Relaxed point defects in ScS2H (P3m1)

Each is one defect in a periodic cell, named by the atoms that it adds and removes. Nearby atoms may have rearranged, and its site needn't be the most stable one. Unless it was free, the lattice is the bulk crystal's, which may come from another functional.

S in place of one H atom (H11S25Sc12, charge -2, atomic moments summing to 0.7 μB), loosely relaxed in r2SCAN+rVV10:
48
Lattice="7.5632 0 -5.9244 -3.7816 6.5499 -5.9244 3.7816 6.5499 5.9244" pbc="T T T"
Sc 3.637 6.58 -11.318
S 3.489 6.324 -8.537
H 2.332 5.647 -8.439
S 5.831 7.787 -7.209
S 1.702 7.852 -7.091
S 3.908 4.138 -7.007
Sc 3.821 6.619 -6.057
Sc 5.624 10.017 -6.022
Sc -0.048 6.594 -5.868
Sc 1.893 3.251 -5.839
Sc 5.85 3.187 -5.7
S 3.772 8.768 -4.551
S 1.948 5.517 -4.481
S 5.64 5.575 -4.462
S 7.526 8.829 -4.466
S 5.316 11.923 -4.545
S 3.774 2.175 -4.386
S -0.017 8.758 -4.359
S 7.625 2.315 -4.25
S -1.714 5.36 -4.349
H 5.645 5.953 -3.162
H 3.96 8.691 -3.216
H 3.744 1.832 -3.078
H -1.303 5.088 -3.077
H 2.137 5.566 -3.145
H -0.394 8.646 -3.055
H 7.729 8.975 -3.137
S 7.398 4.4 -1.374
S 1.873 7.703 -1.319
S 5.596 7.686 -1.297
S -0.01 4.424 -1.206
S 3.657 4.397 -1.217
S 9.556 7.665 -1.183
S 3.879 10.95 -1.237
S 0.061 11.108 -1.171
S 1.775 1.008 -1.11
Sc 7.585 6.571 -0.094
Sc 1.886 9.879 -0.055
Sc 0.019 6.618 0.024
Sc 3.71 6.59 -0.03
Sc 1.801 3.178 0.098
Sc 5.597 3.437 0.057
S 1.888 5.527 1.519
S 5.609 5.6 1.481
S 3.726 8.741 1.502
H 5.483 5.573 2.828
H 1.915 5.858 2.831
H 3.597 8.561 2.839

Sc in place of one S atom (H12S23Sc13, charge +1, atomic moments summing to 1.3 μB), loosely relaxed in r2SCAN+rVV10:
48
Lattice="7.5632 0 -5.9244 -3.7816 6.5499 -5.9244 3.7816 6.5499 5.9244" pbc="T T T"
S 3.738 4.416 -7.172
S 5.621 7.646 -7.242
S 1.897 7.684 -7.227
Sc 5.7 3.519 -5.886
Sc 0.016 6.513 -5.912
Sc 3.788 6.587 -5.898
Sc 5.686 9.803 -5.94
Sc 1.953 3.251 -5.826
H 7.404 2.854 -4.689
S -1.809 5.397 -4.413
S 1.92 5.488 -4.414
S 5.695 5.618 -4.404
S -0.059 8.678 -4.417
S 7.564 8.74 -4.431
S 3.766 8.769 -4.429
S 5.818 11.958 -4.274
S 3.929 2.312 -4.201
Sc 6.327 1.37 -3.805
H -1.825 5.525 -3.067
H 5.781 5.517 -3.058
H 1.89 5.726 -3.083
H 7.404 8.539 -3.103
H 0.175 8.613 -3.089
H 3.731 8.589 -3.091
H 6.076 11.341 -3.081
H -0.045 2.317 -3.005
H 3.584 2.872 -2.998
H 9.132 5.413 -3.041
H 1.667 11.657 -2.965
S 0.023 4.416 -1.303
S 0.069 10.708 -1.314
S 1.911 1.109 -1.213
S 3.67 4.33 -1.154
S 7.53 4.395 -1.171
S 1.971 7.603 -1.231
S 3.85 10.872 -1.205
S 5.719 7.576 -1.08
S 9.509 7.641 -0.628
Sc 0.192 12.831 -0.113
Sc 0.01 6.593 -0.038
Sc 1.73 3.25 0.115
Sc 5.603 3.303 0.073
Sc 3.764 6.491 0.122
Sc 1.993 9.749 0.069
Sc 7.475 6.442 0.267
S 5.603 5.378 1.642
S 1.811 5.454 1.554
S 3.832 8.69 1.582

Sc in place of one S atom (H12S23Sc13, charge +3), loosely relaxed in r2SCAN+rVV10:
48
Lattice="7.5632 0 -5.9244 -3.7816 6.5499 -5.9244 3.7816 6.5499 5.9244" pbc="T T T"
H 5.411 5.465 -9.028
S 5.607 7.602 -7.26
S 3.739 4.415 -7.184
S 1.87 7.675 -7.189
Sc 5.671 9.723 -5.974
Sc 1.883 3.293 -5.868
Sc 5.712 3.56 -5.949
Sc -0.034 6.515 -5.867
Sc 3.796 6.581 -5.859
Sc 1.842 9.85 -5.798
H 7.2 2.811 -4.563
S -1.864 5.368 -4.424
S 1.905 5.488 -4.42
S 5.711 5.607 -4.412
S -0.066 8.688 -4.411
S 7.544 8.739 -4.441
S 3.786 8.773 -4.412
S 3.931 2.395 -4.163
S 5.915 12.023 -4.241
Sc 6.152 1.386 -3.671
H 9.269 5.326 -3.054
H 5.732 5.398 -3.077
H 1.844 5.683 -3.082
H 7.358 8.507 -3.122
H 3.781 8.568 -3.076
H 0.159 8.651 -3.078
H 6.255 11.371 -3.07
H -0.027 2.43 -3.022
H 3.651 3.061 -2.976
H 2.004 11.741 -2.951
S 0.051 10.65 -1.369
S 0.043 4.398 -1.312
S 1.877 1.098 -1.2
S 3.736 4.343 -1.181
S 7.529 4.366 -1.193
S 1.981 7.581 -1.247
S 3.799 10.9 -1.226
S 5.724 7.599 -1.103
S 9.544 7.647 -0.491
Sc 0.195 12.725 -0.203
Sc 0.022 6.595 -0.038
Sc 1.832 3.294 0.051
Sc 3.769 6.523 0.137
Sc 1.981 9.705 0.053
Sc 7.438 6.408 0.174
S 1.819 5.444 1.529
S 5.637 5.409 1.646
S 3.856 8.716 1.579

Sc in place of one S atom (H12S23Sc13, charge -1), loosely relaxed in r2SCAN+rVV10:
48
Lattice="7.5632 0 -5.9244 -3.7816 6.5499 -5.9244 3.7816 6.5499 5.9244" pbc="T T T"
H 4.23 6.73 -8.184
S 3.929 4.233 -7.243
S 1.842 7.702 -7.25
H 6.124 6.716 -7.143
H 4.997 8.46 -7.147
Sc 4.042 6.661 -6.333
Sc 1.985 3.372 -5.968
Sc 5.574 10.023 -5.955
Sc 5.814 3.206 -5.94
Sc -3.676 6.57 -5.908
Sc 0.022 6.588 -5.923
S 5.741 5.518 -4.605
S 2.104 5.583 -4.622
S 3.826 8.706 -4.594
S 7.452 8.679 -4.633
S 3.849 2.245 -4.471
S 7.697 2.149 -4.396
S -1.818 5.538 -4.382
S -0.027 8.697 -4.371
S 5.642 12.09 -4.436
H 2.304 5.411 -3.297
H 5.732 5.788 -3.28
H 3.935 8.496 -3.264
H 7.063 8.494 -3.344
H 3.986 1.982 -3.148
H 5.375 11.835 -3.133
Sc -1.884 7.632 -2.97
S 1.923 1.058 -1.367
S 5.696 7.719 -1.36
S 0.117 4.292 -1.322
S 3.773 4.427 -1.278
S 7.44 4.452 -1.281
S 9.522 7.583 -1.281
S 1.896 7.747 -1.287
S -0.02 10.909 -1.27
S 3.823 10.937 -1.287
Sc 0.18 6.423 -0.052
Sc 3.827 6.623 -0.07
Sc 1.943 3.18 -0.021
Sc 5.567 3.233 0.013
Sc 7.549 6.616 -0.046
Sc 1.923 9.964 0.035
S 5.688 5.521 1.447
S 3.838 8.795 1.436
S 2.013 5.458 1.466
H 1.842 5.803 2.765
H 5.579 5.865 2.755
H 3.947 8.708 2.78

Sc in place of one S atom (H12S23Sc13, charge -3), loosely relaxed in r2SCAN+rVV10:
48
Lattice="7.5632 0 -5.9244 -3.7816 6.5499 -5.9244 3.7816 6.5499 5.9244" pbc="T T T"
Sc 5.666 7.628 -8.802
S 3.877 4.251 -7.256
S 1.82 7.625 -7.255
H 4.583 8.247 -7.251
H 5.683 6.395 -7.248
Sc 3.879 6.576 -6.19
Sc 5.635 9.747 -6.186
Sc 1.945 3.319 -6.001
Sc 5.806 3.18 -5.917
Sc -3.71 6.561 -5.902
Sc -0.067 6.614 -5.903
Sc 1.736 9.734 -5.92
S 1.987 5.5 -4.567
S 5.689 5.518 -4.605
S 3.824 8.682 -4.609
S 7.493 8.717 -4.615
S 5.651 11.884 -4.563
S 3.797 2.154 -4.506
S 7.63 2.119 -4.361
S -1.878 5.531 -4.352
S -0.087 8.698 -4.348
H 5.754 5.732 -3.273
H 3.941 8.562 -3.268
H 7.257 8.626 -3.288
H 3.842 2.017 -3.163
H 0.148 2.326 -3.166
H 2.214 5.362 -3.242
H 5.376 11.765 -3.241
S 1.88 1.086 -1.375
S 0.049 4.318 -1.319
S 7.411 4.342 -1.346
S 3.729 4.386 -1.294
S 5.674 7.647 -1.326
S 9.468 7.589 -1.301
S 1.967 7.783 -1.326
H -0.827 8.278 -1.325
S 0.028 10.979 -1.33
S 3.824 10.969 -1.313
Sc -0.061 6.626 -0.262
Sc 7.576 6.473 -0.084
Sc 3.734 6.567 -0.068
Sc 1.874 3.18 0.021
Sc 1.905 9.999 -0.001
S 1.801 5.53 1.358
S 5.652 5.452 1.418
S 3.787 8.775 1.419
H 1.847 5.822 2.677
H 5.558 5.547 2.764

Sc in place of one S atom (H12S23Sc13, charge +2, atomic moments summing to 0.7 μB), loosely relaxed in r2SCAN+rVV10:
48
Lattice="7.5632 0 -5.9244 -3.7816 6.5499 -5.9244 3.7816 6.5499 5.9244" pbc="T T T"
H 5.538 5.452 -8.996
S 3.726 4.418 -7.196
S 5.615 7.631 -7.248
S 1.892 7.682 -7.222
Sc 5.703 3.545 -5.964
Sc 0.002 6.52 -5.887
Sc 3.787 6.602 -5.887
Sc 5.684 9.781 -5.949
Sc 1.912 3.28 -5.842
Sc 1.821 9.847 -5.831
H 7.305 2.844 -4.69
S -1.815 5.378 -4.405
S 1.922 5.488 -4.416
S 5.697 5.603 -4.421
S -0.068 8.691 -4.411
S 7.548 8.737 -4.428
S 3.769 8.775 -4.423
S 5.836 11.97 -4.259
S 3.989 2.347 -4.196
Sc 6.315 1.354 -3.761
H 5.741 5.407 -3.084
H 1.882 5.689 -3.077
H 7.374 8.493 -3.11
H 3.736 8.576 -3.086
H 0.143 8.688 -3.075
H 6.13 11.365 -3.057
H -0.043 2.41 -3.01
H 3.642 2.943 -3.003
H 9.205 5.364 -3.04
H 1.937 11.701 -2.945
S 0.031 4.416 -1.327
S 0.06 10.701 -1.315
S 1.915 1.099 -1.213
S 3.684 4.333 -1.153
S 7.524 4.391 -1.183
S 1.977 7.59 -1.231
S 3.821 10.886 -1.212
S 5.705 7.589 -1.076
S 9.517 7.647 -0.575
Sc 0.201 12.818 -0.107
Sc 0.012 6.599 -0.039
Sc 1.748 3.246 0.095
Sc 1.979 9.733 0.065
Sc 7.452 6.43 0.215
Sc 3.75 6.503 0.152
S 1.796 5.435 1.544
S 3.855 8.707 1.59
S 5.622 5.393 1.652

Sc in place of one S atom (H12S23Sc13, charge -2, atomic moments summing to 0.6 μB), loosely relaxed in r2SCAN+rVV10:
48
Lattice="7.5632 0 -5.9244 -3.7816 6.5499 -5.9244 3.7816 6.5499 5.9244" pbc="T T T"
Sc 5.662 7.635 -8.828
S 3.863 4.253 -7.255
H 5.692 6.407 -7.252
S 1.819 7.628 -7.252
H 4.591 8.235 -7.247
Sc 3.866 6.567 -6.176
Sc 5.635 9.752 -6.179
Sc 1.932 3.307 -5.994
Sc 5.786 3.2 -5.933
Sc -3.717 6.565 -5.917
Sc -0.055 6.595 -5.916
Sc 1.762 9.747 -5.925
S 1.988 5.495 -4.565
S 5.697 5.521 -4.606
S 3.823 8.684 -4.605
S 7.489 8.715 -4.613
S 5.651 11.891 -4.565
S 3.802 2.163 -4.506
S 7.638 2.123 -4.363
S -1.883 5.543 -4.354
S -0.093 8.687 -4.356
H 5.757 5.744 -3.275
H 3.955 8.549 -3.267
H 7.245 8.626 -3.287
H 3.827 2.026 -3.162
H 0.144 2.311 -3.159
H 2.226 5.368 -3.241
H 5.374 11.752 -3.247
S 1.887 1.089 -1.364
S 0.05 4.315 -1.324
S 3.736 4.378 -1.287
S 7.42 4.35 -1.34
S 5.674 7.644 -1.331
S 9.472 7.594 -1.295
S 1.963 7.767 -1.324
H -0.833 8.281 -1.337
S 0.027 10.982 -1.325
S 3.813 10.957 -1.306
Sc -0.049 6.618 -0.253
Sc 7.566 6.492 -0.076
Sc 3.747 6.569 -0.06
Sc 1.878 3.2 0.006
Sc 1.899 9.971 -0.005
S 5.655 5.447 1.424
S 1.807 5.53 1.36
S 3.785 8.769 1.425
H 1.825 5.825 2.679
H 5.567 5.555 2.768

Sc in place of one S atom (H12S23Sc13, charge -4, atomic moments summing to 0.6 μB), loosely relaxed in r2SCAN+rVV10:
48
Lattice="7.5632 0 -5.9244 -3.7816 6.5499 -5.9244 3.7816 6.5499 5.9244" pbc="T T T"
Sc 5.649 7.638 -8.81
S 3.875 4.245 -7.256
S 1.815 7.61 -7.252
H 5.674 6.398 -7.24
H 4.575 8.254 -7.232
Sc 3.874 6.586 -6.193
Sc 5.635 9.748 -6.199
Sc 1.944 3.324 -6.006
Sc 5.833 3.168 -5.919
Sc -3.705 6.565 -5.898
Sc 1.695 9.712 -5.9
Sc -0.071 6.615 -5.838
S 2 5.49 -4.554
S 5.698 5.517 -4.615
S 3.823 8.688 -4.61
S 7.5 8.717 -4.633
S 5.65 11.879 -4.565
S 3.801 2.157 -4.507
S 7.613 2.116 -4.349
S -1.907 5.524 -4.34
S -0.081 8.707 -4.337
H 5.776 5.714 -3.282
H 3.919 8.547 -3.269
H 7.249 8.65 -3.307
H 3.836 2.008 -3.165
H 0.174 2.337 -3.17
H 2.252 5.362 -3.231
H 5.39 11.724 -3.242
S 1.898 1.079 -1.369
S 0.051 4.316 -1.33
S 7.409 4.343 -1.343
S 3.712 4.387 -1.3
S 5.68 7.648 -1.329
S 9.459 7.587 -1.304
S 1.986 7.795 -1.33
H -0.825 8.291 -1.334
S 0.038 10.991 -1.347
S 3.844 10.98 -1.311
Sc -0.06 6.634 -0.3
Sc 7.577 6.46 -0.077
Sc 3.739 6.558 -0.077
Sc 1.867 3.158 0.045
Sc 1.91 10.039 0.006
S 1.796 5.533 1.347
S 5.649 5.446 1.418
S 3.785 8.77 1.42
H 1.833 5.838 2.663
H 5.53 5.567 2.76

H in place of one S atom (H13S23Sc12, charge +1), relaxed in r2SCAN+rVV10:
48
Lattice="7.5632 0 -5.9244 -3.7816 6.5499 -5.9244 3.7816 6.5499 5.9244" pbc="T T T"
H 5.341 5.357 -8.991
S 3.675 4.406 -7.22
S 5.662 7.609 -7.127
S 1.856 7.653 -7.135
Sc 5.508 3.37 -6.002
Sc 3.744 6.578 -5.875
Sc 1.928 9.831 -5.888
Sc 5.654 9.788 -5.872
Sc 1.85 3.28 -5.829
Sc 7.539 6.547 -5.823
Sc 0.007 6.562 -5.818
H 7.596 2.204 -4.663
S 3.813 2.235 -4.385
S 5.626 5.412 -4.396
S -1.941 5.451 -4.387
S 1.887 5.471 -4.368
S 3.773 8.736 -4.379
S 7.548 8.721 -4.372
S -0.026 8.796 -4.4
S 5.74 12 -4.387
H 7.726 2.154 -3.916
H 3.86 2.553 -3.07
H 5.311 5.249 -3.083
H 0.009 9.159 -3.09
H 6.026 11.796 -3.074
H 1.934 5.567 -3.022
H 3.761 8.747 -3.029
H 7.475 8.725 -3.024
H 1.908 11.894 -3.024
S 3.86 4.429 -1.305
S 0.009 10.813 -1.291
S 7.594 4.393 -1.203
S 1.887 7.603 -1.167
S 5.703 7.65 -1.155
S 3.751 10.927 -1.161
S 1.867 1.108 -1.133
S -0.01 4.331 -1.131
S 9.487 7.658 -1.116
Sc 2.04 3.365 -0.083
Sc 0.006 12.923 -0.068
Sc 7.576 6.534 0.121
Sc 3.804 6.568 0.09
Sc 1.9 9.778 0.088
S 1.909 5.405 1.534
S 5.681 5.443 1.554
S 3.779 8.723 1.581
H 2.151 5.223 2.853
H 3.768 8.72 2.931

H in place of one Sc atom (H13S24Sc11, charge -2), loosely relaxed in r2SCAN+rVV10:
48
Lattice="7.5632 0 -5.9244 -3.7816 6.5499 -5.9244 3.7816 6.5499 5.9244" pbc="T T T"
S 3.778 4.357 -7.098
S 1.749 7.59 -7.058
S 5.634 7.675 -7.111
Sc 1.913 3.237 -5.871
Sc 5.722 3.18 -5.895
Sc 3.761 6.557 -5.901
Sc 7.539 6.61 -5.908
Sc 1.808 9.793 -5.865
Sc 5.696 9.922 -5.854
Sc -0.062 6.434 -5.705
S 3.804 2.157 -4.404
S 1.911 5.412 -4.354
S 5.659 5.453 -4.427
S 3.753 8.736 -4.408
S 7.574 8.698 -4.358
S 7.544 2.202 -4.299
S -1.919 5.391 -4.28
S -0.022 8.765 -4.301
S 5.644 11.994 -4.304
H 7.549 3.121 -3.298
H -1.112 4.952 -3.282
H 4.81 11.523 -3.347
H 3.946 2.11 -3.065
H 5.744 5.607 -3.089
H 7.997 8.49 -3.068
H 3.577 8.638 -3.073
H 1.892 5.321 -3.006
H -0.051 9.264 -3.011
S 9.382 7.684 -1.304
S -0.018 10.797 -1.277
S 1.93 1.094 -1.225
S 3.694 4.32 -1.214
S 7.501 4.33 -1.216
S 0.03 4.392 -1.209
S 1.906 7.626 -1.246
S 5.669 7.601 -1.185
S 3.795 10.9 -1.18
H 0.794 0.478 -0.817
Sc 3.763 6.532 0.022
Sc 7.688 6.532 0.037
Sc 1.815 9.856 0.043
Sc 1.817 3.279 0.176
S 5.65 5.441 1.518
S 3.751 8.705 1.513
S 1.866 5.502 1.551
H 5.418 5.254 2.837
H 1.945 5.645 2.895
H 3.67 8.615 2.858

One H vacancy (H23S48Sc24, charge -1), relaxed in r2SCAN+rVV10:
95
Lattice="-11.3448 -6.5499 0 0 -13.0998 0 -7.5632 0 11.8487" pbc="T T T"
Sc -11.342 -13.092 0.009
Sc -7.582 -13.111 0.016
Sc -3.785 -13.099 0.008
Sc -9.455 -9.798 0.017
Sc -5.649 -9.833 0.016
Sc -7.558 -6.552 0.009
Sc -3.762 -6.561 0.018
Sc -5.693 -3.281 0.019
Sc -1.886 -3.251 0.019
Sc -11.346 -19.51 0.082
Sc -9.569 -16.443 0.084
Sc -1.769 -9.889 0.082
S -11.344 -17.465 1.531
S -9.464 -14.182 1.498
S -5.679 -14.191 1.494
S -11.343 -10.909 1.495
S -7.563 -10.915 1.491
S -3.782 -10.927 1.497
S -9.442 -7.635 1.499
S -5.667 -7.644 1.495
S -1.879 -7.633 1.498
S -7.563 -4.379 1.499
S -3.782 -4.365 1.493
S -1.902 -1.084 1.497
H -5.684 -14.192 2.843
H -13.152 -14.117 2.844
H -9.519 -14.083 2.843
H -3.831 -11.024 2.842
H -11.341 -10.901 2.844
H -7.562 -10.914 2.84
H -9.33 -7.628 2.843
H -5.662 -7.649 2.844
H -7.541 -4.47 2.845
H -3.78 -4.365 2.842
H -1.99 -1.046 2.844
S -13.249 -18.566 4.712
S -11.343 -15.263 4.712
S -7.558 -15.279 4.702
S -13.231 -12.005 4.714
S -9.454 -12.006 4.713
S -5.67 -12.009 4.713
S -11.342 -8.735 4.703
S -7.559 -8.73 4.713
S -3.783 -8.73 4.702
S -9.436 -5.466 4.712
S -5.67 -5.46 4.713
S -3.782 -2.18 4.714
Sc -13.23 -16.378 5.953
Sc -15.123 -13.103 5.973
Sc -11.344 -13.101 5.985
Sc -7.563 -13.103 5.973
Sc -13.232 -9.819 5.972
Sc -9.456 -9.82 5.973
Sc -5.667 -9.823 5.973
Sc -15.123 -6.548 5.985
Sc -11.342 -6.543 5.954
Sc -7.564 -6.546 5.985
Sc -9.459 -3.276 5.953
Sc -5.676 -3.273 5.973
S -15.12 -17.456 7.449
S -9.449 -14.201 7.449
S -15.126 -10.916 7.445
S -7.563 -10.915 7.445
S -9.464 -7.64 7.449
S -11.344 -4.366 7.438
S -13.24 -14.2 7.45
S -11.346 -10.91 7.452
S -13.225 -7.64 7.451
S -5.667 -7.642 7.453
S -7.569 -4.356 7.45
S -5.676 -1.095 7.453
H -15.142 -17.436 8.8
H -13.274 -14.198 8.801
H -9.421 -14.19 8.8
H -15.126 -10.915 8.796
H -11.332 -10.894 8.804
H -7.562 -10.915 8.796
H -13.211 -7.669 8.801
H -9.47 -7.669 8.8
H -5.661 -7.662 8.805
H -11.345 -4.365 8.788
H -7.549 -4.328 8.801
H -5.697 -1.089 8.805
S -16.981 -18.577 10.576
S -15.164 -15.304 10.641
S -11.36 -15.292 10.6
S -17.015 -11.983 10.596
S -13.253 -12.017 10.597
S -9.487 -12.024 10.575
S -11.302 -8.753 10.641
S -15.105 -8.742 10.597
S -7.558 -8.69 10.576
S -13.216 -5.466 10.6
S -9.452 -5.435 10.6
S -7.561 -2.135 10.642
